Relaxed structures from a DFT study of interstitial O at the coherent twin boundary on (10-12) in Ru (P63/mmc)

They can include metastable forms and reference structures, such as a clean host or a free molecule. Learned potentials proposed many of the starting structures, and made any amorphous part.

A guest at one site (ORu264), relaxed in r2SCAN:
265
Lattice="8.1128 -6.3332 0 8.1128 6.3332 0 0 0 34.8499" pbc="T T T"
Ru 2.705 -0.401 0.437
Ru 5.408 -0.398 0.439
Ru 8.111 -0.395 0.44
Ru 10.817 -0.397 0.44
Ru 13.524 -0.395 0.44
Ru 8.114 5.935 0.439
Ru 10.817 -4.149 0.947
Ru 5.409 -4.146 0.956
Ru 8.112 -4.149 0.953
Ru 5.41 2.185 0.953
Ru 8.113 2.188 0.956
Ru 10.817 2.187 0.957
Ru 4.057 -2.138 2
Ru 6.757 -2.139 1.993
Ru 9.46 -2.137 1.981
Ru 12.175 -2.137 1.981
Ru 6.765 4.195 1.993
Ru 9.465 4.195 2
Ru 1.349 0.452 2.54
Ru 4.06 0.452 2.54
Ru 6.759 0.46 2.539
Ru 9.461 0.461 2.533
Ru 12.173 0.461 2.533
Ru 14.876 0.46 2.539
Ru 5.412 -3.853 3.59
Ru 8.103 -3.864 3.579
Ru 10.817 -3.872 3.554
Ru 5.419 2.469 3.579
Ru 8.11 2.48 3.59
Ru 10.817 2.477 3.592
Ru 10.817 -1.269 4.043
Ru 2.705 -1.273 4.093
Ru 5.411 -1.269 4.098
Ru 8.112 -1.268 4.083
Ru 13.523 -1.268 4.083
Ru 8.111 5.064 4.098
Ru 1.347 0.716 5.179
Ru 4.062 0.716 5.179
Ru 6.766 0.714 5.18
Ru 9.468 0.721 5.17
Ru 12.167 0.721 5.17
Ru 14.869 0.714 5.18
Ru 9.432 -3.05 5.588
Ru 12.203 -3.05 5.588
Ru 4.058 -3.033 5.701
Ru 6.769 -3.038 5.697
Ru 6.753 3.295 5.697
Ru 9.464 3.301 5.701
Ru 10.817 -0.967 6.583
Ru 2.705 -1.051 6.672
Ru 5.409 -1.043 6.687
Ru 8.112 -1.038 6.671
Ru 13.523 -1.038 6.671
Ru 8.113 5.29 6.687
Ru 2.705 1.675 7.245
Ru 8.11 -4.631 7.327
Ru 5.412 1.702 7.327
Ru 8.109 1.716 7.334
Ru 10.817 1.693 7.32
Ru 13.525 1.716 7.334
O 10.817 -2.679 7.714
Ru 4.055 -2.738 8.636
Ru 6.778 -0.164 8.638
Ru 14.857 -0.164 8.638
Ru 1.371 -0.146 8.627
Ru 4.038 -0.146 8.627
Ru 9.449 -0.142 8.625
Ru 12.186 -0.142 8.625
Ru 9.467 3.595 8.636
Ru 6.758 -2.76 8.652
Ru 6.764 3.573 8.652
Ru 9.332 -2.723 8.995
Ru 12.303 -2.723 8.995
Ru 8.08 -4.702 10.003
Ru 2.705 1.61 10.028
Ru 5.441 1.631 10.003
Ru 8.126 1.689 9.958
Ru 10.817 1.693 9.954
Ru 13.508 1.689 9.958
Ru 2.705 -1.036 10.595
Ru 5.403 -1.036 10.595
Ru 8.121 -1.015 10.623
Ru 10.817 -1.008 10.603
Ru 13.514 -1.015 10.623
Ru 8.119 5.297 10.595
Ru 4.056 -3.03 11.571
Ru 6.756 -3.03 11.581
Ru 9.458 -3.022 11.597
Ru 12.176 -3.022 11.597
Ru 6.766 3.303 11.581
Ru 9.466 3.303 11.571
Ru 1.349 0.714 12.125
Ru 4.06 0.714 12.125
Ru 6.754 0.73 12.119
Ru 9.461 0.731 12.111
Ru 12.174 0.731 12.111
Ru 14.88 0.73 12.119
Ru 2.705 -1.279 13.191
Ru 5.411 -1.272 13.183
Ru 8.113 -1.267 13.188
Ru 10.817 -1.274 13.187
Ru 13.521 -1.267 13.188
Ru 8.111 5.061 13.183
Ru 5.408 -3.86 13.68
Ru 8.109 -3.86 13.689
Ru 10.817 -3.867 13.703
Ru 5.413 2.473 13.689
Ru 8.114 2.474 13.68
Ru 10.817 2.477 13.678
Ru 1.35 0.454 14.742
Ru 4.059 0.454 14.742
Ru 6.763 0.452 14.745
Ru 9.466 0.457 14.737
Ru 12.169 0.457 14.737
Ru 14.872 0.452 14.745
Ru 4.056 -2.137 15.277
Ru 6.76 -2.136 15.279
Ru 9.466 -2.14 15.28
Ru 12.169 -2.14 15.28
Ru 6.761 4.197 15.279
Ru 9.466 4.196 15.277
Ru 5.409 -4.145 16.313
Ru 8.114 -4.145 16.316
Ru 10.817 -4.149 16.321
Ru 5.408 2.188 16.316
Ru 8.113 2.188 16.313
Ru 10.817 2.186 16.316
Ru 2.705 -0.398 16.835
Ru 5.41 -0.398 16.835
Ru 8.114 -0.398 16.834
Ru 10.817 -0.395 16.831
Ru 13.521 -0.398 16.834
Ru 8.112 5.935 16.835
Ru 4.057 -2.415 17.895
Ru 6.76 -2.418 17.898
Ru 9.465 -2.418 17.897
Ru 12.169 -2.418 17.897
Ru 6.762 3.915 17.898
Ru 9.465 3.918 17.895
Ru 6.76 -5.002 18.417
Ru 9.465 -5.002 18.419
Ru 4.057 1.331 18.419
Ru 6.762 1.331 18.417
Ru 9.465 1.331 18.417
Ru 12.169 1.331 18.417
Ru 2.705 -0.677 19.455
Ru 5.409 -0.677 19.454
Ru 8.113 -0.677 19.454
Ru 10.817 -0.676 19.454
Ru 13.522 -0.677 19.454
Ru 8.113 5.656 19.454
Ru 5.409 -3.27 19.991
Ru 8.114 -3.271 19.992
Ru 10.817 -3.27 19.992
Ru 5.408 3.062 19.992
Ru 8.113 3.063 19.991
Ru 10.817 3.063 19.992
Ru 1.352 1.044 21.049
Ru 4.057 1.044 21.049
Ru 6.761 1.045 21.048
Ru 9.465 1.045 21.047
Ru 12.17 1.045 21.047
Ru 14.874 1.045 21.048
Ru 4.057 -1.545 21.541
Ru 6.761 -1.545 21.541
Ru 9.465 -1.545 21.541
Ru 12.17 -1.545 21.541
Ru 6.761 4.789 21.541
Ru 9.465 4.788 21.541
Ru 5.409 -3.534 22.618
Ru 8.113 -3.534 22.618
Ru 10.817 -3.534 22.619
Ru 5.409 2.799 22.618
Ru 8.113 2.799 22.618
Ru 10.817 2.799 22.618
Ru 8.113 -6.116 23.15
Ru 5.409 0.217 23.15
Ru 8.113 0.218 23.149
Ru 10.817 0.217 23.149
Ru 13.521 0.218 23.149
Ru 2.705 0.217 23.15
Ru 4.057 -1.779 24.116
Ru 6.762 -1.779 24.116
Ru 9.465 -1.779 24.116
Ru 12.17 -1.779 24.116
Ru 6.76 4.555 24.116
Ru 9.465 4.554 24.116
Ru 6.761 -4.51 24.754
Ru 9.465 -4.51 24.754
Ru 4.057 1.823 24.754
Ru 6.761 1.823 24.754
Ru 9.465 1.823 24.754
Ru 12.17 1.823 24.754
Ru 5.409 -2.659 26.061
Ru 8.113 -2.659 26.062
Ru 10.817 -2.659 26.061
Ru 2.705 -0.07 26.061
Ru 5.409 -0.07 26.06
Ru 8.113 -0.07 26.061
Ru 10.817 -0.07 26.062
Ru 13.522 -0.07 26.061
Ru 5.409 3.674 26.062
Ru 8.113 3.674 26.061
Ru 10.817 3.674 26.061
Ru 8.113 6.263 26.06
Ru 6.761 -4.509 27.368
Ru 9.465 -4.51 27.368
Ru 4.057 1.823 27.368
Ru 6.761 1.824 27.368
Ru 9.465 1.824 27.368
Ru 12.17 1.824 27.368
Ru 4.057 -1.779 28.007
Ru 6.761 -1.778 28.007
Ru 9.465 -1.777 28.006
Ru 12.17 -1.777 28.006
Ru 6.761 4.555 28.007
Ru 9.465 4.554 28.007
Ru 8.113 -6.115 28.973
Ru 2.705 0.218 28.972
Ru 5.409 0.218 28.973
Ru 8.113 0.217 28.973
Ru 10.817 0.217 28.974
Ru 13.522 0.217 28.973
Ru 5.409 -3.534 29.504
Ru 8.113 -3.534 29.503
Ru 10.817 -3.534 29.503
Ru 5.409 2.799 29.503
Ru 8.113 2.799 29.504
Ru 10.817 2.798 29.505
Ru 4.057 -1.544 30.582
Ru 6.761 -1.544 30.581
Ru 9.465 -1.545 30.581
Ru 12.17 -1.545 30.581
Ru 6.761 4.789 30.581
Ru 9.465 4.789 30.582
Ru 1.353 1.045 31.073
Ru 4.057 1.045 31.073
Ru 6.761 1.045 31.075
Ru 9.465 1.045 31.075
Ru 12.169 1.045 31.075
Ru 14.873 1.045 31.075
Ru 5.409 -3.269 32.131
Ru 8.114 -3.27 32.129
Ru 10.817 -3.271 32.128
Ru 5.408 3.063 32.129
Ru 8.113 3.064 32.131
Ru 10.817 3.064 32.132
Ru 2.705 -0.677 32.669
Ru 5.409 -0.676 32.669
Ru 8.113 -0.676 32.669
Ru 10.817 -0.675 32.669
Ru 13.522 -0.676 32.669
Ru 8.113 5.657 32.669
Ru 6.761 -5 33.705
Ru 9.465 -5.003 33.703
Ru 4.057 1.33 33.703
Ru 6.761 1.333 33.705
Ru 9.465 1.334 33.708
Ru 12.17 1.334 33.708
Ru 4.057 -2.416 34.227
Ru 6.762 -2.416 34.225
Ru 9.466 -2.417 34.22
Ru 12.169 -2.417 34.22
Ru 6.76 3.918 34.225
Ru 9.465 3.917 34.227

A guest at one site (ORu264), relaxed in r2SCAN:
265
Lattice="8.1128 -6.3332 0 8.1128 6.3332 0 0 0 34.8499" pbc="T T T"
Ru 2.705 -0.406 0.436
Ru 5.411 -0.404 0.437
Ru 8.112 -0.402 0.443
Ru 10.818 -0.402 0.443
Ru 13.519 -0.404 0.437
Ru 8.113 5.927 0.436
Ru 5.41 -4.153 0.96
Ru 8.113 -4.155 0.95
Ru 10.818 -4.155 0.95
Ru 5.408 2.181 0.96
Ru 8.113 2.18 0.961
Ru 10.817 2.18 0.961
Ru 4.058 -2.147 1.998
Ru 6.759 -2.141 1.993
Ru 9.465 -2.15 1.987
Ru 12.172 -2.141 1.993
Ru 6.759 4.187 1.998
Ru 9.465 4.181 1.992
Ru 4.062 0.436 2.522
Ru 14.868 0.436 2.522
Ru 1.352 0.451 2.529
Ru 6.757 0.455 2.534
Ru 9.465 0.452 2.536
Ru 12.174 0.455 2.534
Ru 5.409 -3.873 3.588
Ru 8.101 -3.87 3.569
Ru 10.829 -3.87 3.569
Ru 5.409 2.46 3.588
Ru 8.11 2.467 3.596
Ru 10.82 2.467 3.596
Ru 2.711 -1.285 4.085
Ru 5.413 -1.281 4.095
Ru 8.11 -1.278 4.085
Ru 10.821 -1.278 4.085
Ru 13.518 -1.281 4.095
Ru 8.107 5.048 4.085
Ru 1.352 0.693 5.132
Ru 4.076 0.709 5.158
Ru 6.772 0.707 5.178
Ru 9.465 0.713 5.167
Ru 12.159 0.707 5.178
Ru 14.855 0.709 5.158
Ru 9.465 -2.978 5.555
Ru 4.062 -3.041 5.703
Ru 6.756 -3.032 5.691
Ru 12.174 -3.032 5.691
Ru 6.756 3.293 5.703
Ru 9.465 3.291 5.696
Ru 2.708 -1.05 6.679
Ru 5.418 -1.052 6.686
Ru 13.512 -1.052 6.686
Ru 8.099 -0.992 6.668
Ru 10.831 -0.992 6.668
Ru 8.109 5.283 6.679
Ru 7.985 -4.797 7.25
Ru 2.832 1.536 7.25
Ru 5.405 1.701 7.336
Ru 8.122 1.711 7.333
Ru 10.809 1.711 7.333
Ru 13.525 1.701 7.336
O 9.465 -3.535 7.425
Ru 1.352 -0.175 8.641
Ru 6.772 -0.145 8.644
Ru 9.465 -0.11 8.641
Ru 12.158 -0.145 8.644
Ru 9.465 3.58 8.643
Ru 4.064 -2.758 8.652
Ru 6.755 -2.737 8.665
Ru 12.175 -2.737 8.665
Ru 4.057 -0.181 8.651
Ru 14.873 -0.181 8.651
Ru 6.754 3.575 8.652
Ru 9.465 -2.585 9.118
Ru 8.097 -4.678 10.006
Ru 2.72 1.655 10.006
Ru 5.401 1.701 9.961
Ru 8.114 1.71 9.967
Ru 10.817 1.71 9.967
Ru 13.529 1.701 9.961
Ru 2.707 -1.016 10.612
Ru 5.429 -1.015 10.62
Ru 8.121 -0.992 10.63
Ru 10.81 -0.992 10.63
Ru 13.501 -1.015 10.62
Ru 8.111 5.317 10.612
Ru 4.065 -3.007 11.57
Ru 6.762 -3.019 11.585
Ru 9.465 -3.01 11.637
Ru 12.168 -3.019 11.585
Ru 6.753 3.326 11.57
Ru 9.465 3.321 11.577
Ru 1.352 0.735 12.126
Ru 4.057 0.737 12.107
Ru 9.465 0.749 12.122
Ru 14.873 0.737 12.107
Ru 6.747 0.758 12.127
Ru 12.183 0.758 12.127
Ru 2.704 -1.255 13.194
Ru 5.41 -1.251 13.191
Ru 13.52 -1.251 13.191
Ru 8.11 -1.247 13.2
Ru 10.82 -1.247 13.2
Ru 8.113 5.078 13.194
Ru 5.405 -3.842 13.687
Ru 8.106 -3.843 13.703
Ru 10.825 -3.843 13.703
Ru 5.412 2.491 13.687
Ru 8.11 2.495 13.681
Ru 10.821 2.495 13.681
Ru 1.352 0.474 14.744
Ru 4.059 0.466 14.746
Ru 6.76 0.475 14.747
Ru 9.465 0.474 14.743
Ru 12.17 0.475 14.747
Ru 14.872 0.466 14.746
Ru 4.058 -2.12 15.28
Ru 6.76 -2.121 15.285
Ru 9.465 -2.125 15.285
Ru 12.17 -2.121 15.285
Ru 6.759 4.213 15.28
Ru 9.465 4.21 15.284
Ru 5.409 -4.129 16.319
Ru 8.114 -4.132 16.324
Ru 10.817 -4.132 16.324
Ru 5.408 2.204 16.319
Ru 8.113 2.203 16.319
Ru 10.818 2.203 16.319
Ru 2.705 -0.383 16.838
Ru 5.409 -0.382 16.838
Ru 8.113 -0.38 16.837
Ru 10.817 -0.38 16.837
Ru 13.522 -0.382 16.838
Ru 8.112 5.951 16.838
Ru 4.057 -2.403 17.901
Ru 6.761 -2.403 17.902
Ru 9.465 -2.403 17.902
Ru 12.17 -2.403 17.902
Ru 6.761 3.93 17.901
Ru 9.465 3.933 17.898
Ru 6.76 -4.988 18.421
Ru 9.465 -4.99 18.423
Ru 4.057 1.345 18.421
Ru 6.761 1.346 18.419
Ru 9.465 1.343 18.42
Ru 12.169 1.346 18.419
Ru 2.704 -0.664 19.457
Ru 5.409 -0.664 19.456
Ru 8.113 -0.665 19.457
Ru 10.818 -0.665 19.457
Ru 13.521 -0.664 19.456
Ru 8.113 5.669 19.457
Ru 5.409 -3.258 19.995
Ru 8.113 -3.258 19.996
Ru 10.817 -3.258 19.996
Ru 5.409 3.075 19.995
Ru 8.113 3.076 19.995
Ru 10.818 3.076 19.995
Ru 9.465 1.056 21.05
Ru 6.761 -5.277 21.051
Ru 1.352 1.055 21.052
Ru 4.057 1.056 21.051
Ru 6.76 1.055 21.051
Ru 12.17 1.055 21.051
Ru 4.057 -1.535 21.544
Ru 6.761 -1.534 21.544
Ru 9.465 -1.535 21.544
Ru 12.17 -1.534 21.544
Ru 6.761 4.798 21.544
Ru 9.465 4.798 21.544
Ru 5.409 -3.525 22.621
Ru 8.113 -3.525 22.622
Ru 10.817 -3.525 22.622
Ru 5.409 2.808 22.621
Ru 8.113 2.808 22.621
Ru 10.817 2.808 22.621
Ru 8.113 -6.108 23.151
Ru 2.705 0.226 23.151
Ru 5.409 0.226 23.151
Ru 8.113 0.226 23.15
Ru 10.817 0.226 23.15
Ru 13.521 0.226 23.151
Ru 4.057 -1.77 24.118
Ru 6.761 -1.77 24.119
Ru 9.465 -1.77 24.118
Ru 12.169 -1.77 24.119
Ru 6.761 4.563 24.118
Ru 9.465 4.563 24.119
Ru 6.76 -4.505 24.757
Ru 9.465 -4.505 24.757
Ru 4.057 1.828 24.757
Ru 6.761 1.827 24.757
Ru 9.465 1.828 24.757
Ru 12.17 1.827 24.757
Ru 5.408 -2.655 26.062
Ru 8.113 -2.655 26.062
Ru 10.817 -2.655 26.062
Ru 2.704 -0.067 26.063
Ru 5.409 -0.067 26.063
Ru 8.113 -0.067 26.064
Ru 10.817 -0.067 26.064
Ru 13.522 -0.067 26.063
Ru 5.409 3.678 26.062
Ru 8.112 3.678 26.062
Ru 10.818 3.678 26.062
Ru 8.113 6.266 26.063
Ru 6.761 -4.508 27.371
Ru 9.465 -4.508 27.37
Ru 4.057 1.826 27.371
Ru 6.761 1.826 27.371
Ru 9.465 1.826 27.371
Ru 12.17 1.826 27.371
Ru 4.057 -1.78 28.009
Ru 6.761 -1.779 28.008
Ru 9.465 -1.778 28.009
Ru 12.169 -1.779 28.008
Ru 6.761 4.554 28.009
Ru 9.465 4.553 28.008
Ru 8.113 -6.117 28.972
Ru 2.704 0.216 28.972
Ru 5.409 0.217 28.973
Ru 8.113 0.217 28.974
Ru 10.817 0.217 28.974
Ru 13.522 0.217 28.973
Ru 5.409 -3.536 29.505
Ru 8.113 -3.536 29.505
Ru 10.817 -3.536 29.505
Ru 5.409 2.797 29.505
Ru 8.113 2.797 29.506
Ru 10.817 2.797 29.506
Ru 4.057 -1.547 30.583
Ru 6.761 -1.547 30.583
Ru 9.465 -1.547 30.583
Ru 12.17 -1.547 30.583
Ru 6.761 4.786 30.583
Ru 9.465 4.786 30.583
Ru 1.352 1.042 31.074
Ru 4.057 1.042 31.075
Ru 6.761 1.041 31.075
Ru 9.465 1.043 31.077
Ru 12.169 1.041 31.075
Ru 14.874 1.042 31.075
Ru 5.409 -3.274 32.131
Ru 8.113 -3.274 32.13
Ru 10.818 -3.274 32.13
Ru 5.409 3.059 32.131
Ru 8.113 3.06 32.133
Ru 10.817 3.06 32.133
Ru 2.705 -0.682 32.669
Ru 5.409 -0.681 32.67
Ru 8.113 -0.681 32.67
Ru 10.818 -0.681 32.67
Ru 13.521 -0.681 32.67
Ru 8.113 5.651 32.669
Ru 6.76 -5.006 33.704
Ru 9.465 -5.009 33.702
Ru 4.058 1.327 33.704
Ru 6.762 1.329 33.709
Ru 9.465 1.326 33.706
Ru 12.168 1.329 33.709
Ru 4.058 -2.421 34.226
Ru 6.761 -2.422 34.224
Ru 9.465 -2.424 34.224
Ru 12.17 -2.422 34.224
Ru 6.76 3.912 34.226
Ru 9.465 3.915 34.231

A guest at one site (ORu264), relaxed in r2SCAN:
265
Lattice="8.1128 -6.3332 0 8.1128 6.3332 0 0 0 34.8499" pbc="T T T"
Ru 2.707 -0.397 0.445
Ru 13.519 -0.397 0.445
Ru 8.113 5.93 0.437
Ru 5.408 -0.395 0.45
Ru 8.113 -0.392 0.454
Ru 10.818 -0.395 0.45
Ru 5.41 -4.144 0.964
Ru 8.113 -4.146 0.96
Ru 10.816 -4.144 0.964
Ru 5.407 2.19 0.967
Ru 8.113 2.183 0.96
Ru 10.819 2.19 0.967
Ru 4.057 -2.132 1.998
Ru 6.762 -2.134 2.008
Ru 9.464 -2.134 2.008
Ru 12.169 -2.132 1.998
Ru 6.761 4.196 2.002
Ru 9.465 4.196 2.002
Ru 1.352 0.459 2.534
Ru 4.057 0.459 2.545
Ru 6.76 0.46 2.549
Ru 9.466 0.46 2.549
Ru 12.169 0.459 2.545
Ru 14.874 0.459 2.534
Ru 5.41 -3.855 3.598
Ru 8.113 -3.856 3.584
Ru 10.816 -3.855 3.598
Ru 5.406 2.471 3.596
Ru 8.113 2.478 3.6
Ru 10.82 2.471 3.596
Ru 2.713 -1.273 4.088
Ru 5.409 -1.265 4.105
Ru 8.113 -1.266 4.107
Ru 10.817 -1.265 4.105
Ru 13.513 -1.273 4.088
Ru 8.113 5.056 4.089
Ru 1.388 0.716 5.124
Ru 14.838 0.716 5.124
Ru 4.054 0.731 5.175
Ru 6.761 0.727 5.178
Ru 9.465 0.727 5.178
Ru 12.173 0.731 5.175
Ru 4.064 -3.021 5.706
Ru 6.76 -3.029 5.695
Ru 9.466 -3.029 5.695
Ru 12.162 -3.021 5.706
Ru 6.75 3.307 5.698
Ru 9.477 3.307 5.698
Ru 2.71 -1.031 6.668
Ru 5.427 -1.01 6.69
Ru 8.113 -1.018 6.688
Ru 10.799 -1.01 6.69
Ru 13.516 -1.031 6.668
Ru 8.113 5.254 6.696
Ru 8.113 -4.875 7.076
Ru 2.705 1.694 7.307
Ru 5.393 1.712 7.321
Ru 10.833 1.712 7.321
Ru 13.521 1.694 7.307
Ru 8.113 1.751 7.323
O 8.113 -3.69 8.64
Ru 4.035 -2.761 8.64
Ru 12.191 -2.761 8.64
Ru 6.588 -2.508 8.64
Ru 9.638 -2.508 8.64
Ru 1.379 -0.169 8.64
Ru 4.028 -0.151 8.64
Ru 12.198 -0.151 8.64
Ru 14.847 -0.169 8.64
Ru 6.788 -0.053 8.64
Ru 9.438 -0.053 8.64
Ru 6.759 3.606 8.64
Ru 9.467 3.606 8.64
Ru 2.705 1.694 9.973
Ru 5.393 1.712 9.959
Ru 10.833 1.712 9.959
Ru 13.521 1.694 9.973
Ru 8.113 1.751 9.957
Ru 8.113 -4.875 10.205
Ru 2.71 -1.031 10.613
Ru 5.427 -1.01 10.591
Ru 8.113 -1.018 10.592
Ru 10.799 -1.01 10.591
Ru 13.516 -1.031 10.613
Ru 8.113 5.254 10.585
Ru 4.064 -3.021 11.574
Ru 6.76 -3.029 11.585
Ru 9.466 -3.029 11.585
Ru 12.162 -3.021 11.574
Ru 6.75 3.307 11.582
Ru 9.477 3.307 11.582
Ru 4.054 0.731 12.106
Ru 6.761 0.727 12.102
Ru 9.465 0.727 12.102
Ru 12.173 0.731 12.106
Ru 1.388 0.716 12.157
Ru 14.838 0.716 12.157
Ru 2.713 -1.273 13.192
Ru 5.409 -1.265 13.175
Ru 8.113 -1.266 13.173
Ru 10.817 -1.265 13.175
Ru 13.513 -1.273 13.192
Ru 8.113 5.056 13.191
Ru 5.41 -3.855 13.682
Ru 8.113 -3.856 13.697
Ru 10.816 -3.855 13.682
Ru 5.406 2.471 13.685
Ru 8.113 2.478 13.681
Ru 10.82 2.471 13.685
Ru 1.352 0.459 14.746
Ru 4.057 0.459 14.735
Ru 6.76 0.46 14.731
Ru 9.466 0.46 14.731
Ru 12.169 0.459 14.735
Ru 14.874 0.459 14.746
Ru 4.057 -2.132 15.283
Ru 6.762 -2.134 15.273
Ru 9.464 -2.134 15.273
Ru 12.169 -2.132 15.283
Ru 6.761 4.196 15.278
Ru 9.465 4.196 15.278
Ru 5.41 -4.144 16.316
Ru 8.113 -4.146 16.321
Ru 10.816 -4.144 16.316
Ru 5.407 2.19 16.313
Ru 8.113 2.183 16.32
Ru 10.819 2.19 16.313
Ru 2.707 -0.397 16.835
Ru 5.408 -0.395 16.83
Ru 8.113 -0.392 16.827
Ru 10.818 -0.395 16.83
Ru 13.519 -0.397 16.835
Ru 8.113 5.93 16.844
Ru 4.057 -2.416 17.901
Ru 6.761 -2.414 17.897
Ru 9.465 -2.414 17.897
Ru 12.169 -2.416 17.901
Ru 6.76 3.919 17.898
Ru 9.466 3.919 17.898
Ru 6.761 -4.999 18.418
Ru 9.465 -4.999 18.418
Ru 4.057 1.335 18.417
Ru 6.76 1.335 18.414
Ru 9.466 1.335 18.414
Ru 12.169 1.335 18.417
Ru 2.705 -0.675 19.455
Ru 5.409 -0.674 19.453
Ru 8.113 -0.675 19.455
Ru 10.817 -0.674 19.453
Ru 13.521 -0.675 19.455
Ru 8.113 5.659 19.456
Ru 5.409 -3.269 19.994
Ru 8.113 -3.267 19.993
Ru 10.817 -3.269 19.994
Ru 5.408 3.065 19.994
Ru 8.113 3.065 19.994
Ru 10.818 3.065 19.994
Ru 1.352 1.047 21.049
Ru 4.057 1.047 21.049
Ru 6.761 1.047 21.048
Ru 9.465 1.047 21.048
Ru 12.169 1.047 21.049
Ru 14.874 1.047 21.049
Ru 4.057 -1.542 21.543
Ru 6.761 -1.542 21.543
Ru 9.465 -1.542 21.543
Ru 12.169 -1.542 21.543
Ru 6.761 4.79 21.544
Ru 9.465 4.79 21.544
Ru 5.409 -3.532 22.621
Ru 8.113 -3.532 22.621
Ru 10.817 -3.532 22.621
Ru 5.409 2.801 22.621
Ru 8.113 2.8 22.621
Ru 10.818 2.801 22.621
Ru 8.113 -6.114 23.152
Ru 2.704 0.22 23.152
Ru 5.409 0.22 23.151
Ru 8.113 0.219 23.152
Ru 10.817 0.22 23.151
Ru 13.522 0.22 23.152
Ru 4.057 -1.776 24.119
Ru 6.761 -1.777 24.119
Ru 9.465 -1.777 24.119
Ru 12.169 -1.776 24.119
Ru 6.761 4.556 24.119
Ru 9.465 4.556 24.119
Ru 6.761 -4.507 24.757
Ru 9.465 -4.507 24.757
Ru 4.056 1.825 24.757
Ru 6.761 1.826 24.757
Ru 9.465 1.826 24.757
Ru 12.17 1.825 24.757
Ru 5.409 -2.656 26.065
Ru 8.113 -2.656 26.065
Ru 10.817 -2.656 26.065
Ru 2.705 -0.067 26.065
Ru 5.408 -0.068 26.065
Ru 8.113 -0.068 26.065
Ru 10.818 -0.068 26.065
Ru 13.522 -0.067 26.065
Ru 5.408 3.677 26.065
Ru 8.113 3.677 26.065
Ru 10.818 3.677 26.065
Ru 8.113 6.265 26.065
Ru 6.761 -4.507 27.373
Ru 9.465 -4.507 27.373
Ru 4.056 1.825 27.373
Ru 6.761 1.826 27.373
Ru 9.465 1.826 27.373
Ru 12.17 1.825 27.373
Ru 4.057 -1.776 28.012
Ru 6.761 -1.777 28.012
Ru 9.465 -1.777 28.012
Ru 12.169 -1.776 28.012
Ru 6.761 4.556 28.011
Ru 9.465 4.556 28.011
Ru 8.113 -6.114 28.979
Ru 2.704 0.22 28.978
Ru 5.409 0.22 28.979
Ru 8.113 0.219 28.979
Ru 10.817 0.22 28.979
Ru 13.522 0.22 28.978
Ru 5.409 -3.532 29.51
Ru 8.113 -3.532 29.509
Ru 10.817 -3.532 29.51
Ru 5.409 2.801 29.509
Ru 8.113 2.8 29.51
Ru 10.818 2.801 29.509
Ru 4.057 -1.542 30.587
Ru 6.761 -1.542 30.587
Ru 9.465 -1.542 30.587
Ru 12.169 -1.542 30.587
Ru 6.761 4.79 30.587
Ru 9.465 4.79 30.587
Ru 1.352 1.047 31.082
Ru 4.057 1.047 31.081
Ru 6.761 1.047 31.082
Ru 9.465 1.047 31.082
Ru 12.169 1.047 31.081
Ru 14.874 1.047 31.082
Ru 5.409 -3.269 32.136
Ru 8.113 -3.267 32.138
Ru 10.817 -3.269 32.136
Ru 5.408 3.065 32.137
Ru 8.113 3.065 32.137
Ru 10.818 3.065 32.137
Ru 2.705 -0.675 32.675
Ru 5.409 -0.674 32.678
Ru 8.113 -0.675 32.676
Ru 10.817 -0.674 32.678
Ru 13.521 -0.675 32.675
Ru 8.113 5.659 32.674
Ru 6.761 -4.999 33.712
Ru 9.465 -4.999 33.712
Ru 4.057 1.335 33.713
Ru 6.76 1.335 33.716
Ru 9.466 1.335 33.716
Ru 12.169 1.335 33.713
Ru 4.057 -2.416 34.23
Ru 6.761 -2.414 34.234
Ru 9.465 -2.414 34.234
Ru 12.169 -2.416 34.23
Ru 6.76 3.919 34.233
Ru 9.466 3.919 34.233
